Relaxed crystal structures

Mn3Cu3GeAs2 (P-62m), relaxed in PBE:
{"group": "P-62m", "cell": {"a": 6.294, "c": 3.811}, "sites": [["Mn", "3f", 0.4154, 0, 0], ["Cu", "3g", 0.7545, 0, 0.5], ["Ge", "1a", 0, 0, 0], ["As", "2d", "1/3", "2/3", 0.5]]}

Li3Mn3SiAs2 (P-62m), relaxed in r2SCAN:
{"group": "P-62m", "cell": {"a": 6.695, "c": 3.637}, "sites": [["Mn", "3f", 0.391, 0, 0], ["Li", "3g", 0.7386, 0, 0.5], ["Si", "1a", 0, 0, 0], ["As", "2d", "1/3", "2/3", 0.5]]}

Mn3Zn3SiAs2 (Amm2), relaxed in r2SCAN:
{"group": "Amm2", "cell": {"a": 3.841, "b": 11.673, "c": 6.475}, "sites": [["Mn", "2a", 0, 0, 0], ["Mn", "4d", 0, 0.1775, 0.3846], ["Zn", "2b", 0.5, 0, 0.3446], ["Zn", "4e", 0.5, 0.1253, 0.711], ["Si", "2a", 0, 0, 0.6066], ["As", "4e", 0.5, 0.1704, 0.0879]]}

Mn3Cu3BAs2 (P-62m), relaxed in r2SCAN:
{"group": "P-62m", "cell": {"a": 6.167, "c": 3.637}, "sites": [["Mn", "3f", 0.3752, 0, 0], ["Cu", "3g", 0.77, 0, 0.5], ["B", "1a", 0, 0, 0], ["As", "2d", "1/3", "2/3", 0.5]]}

VNiAs (P-62m), relaxed in r2SCAN:
{"group": "P-62m", "cell": {"a": 6.084, "c": 3.717}, "sites": [["V", "3f", 0.4143, 0, 0], ["Ni", "3g", 0.7485, 0, 0.5], ["As", "1a", 0, 0, 0], ["As", "2d", "1/3", "2/3", 0.5]]}
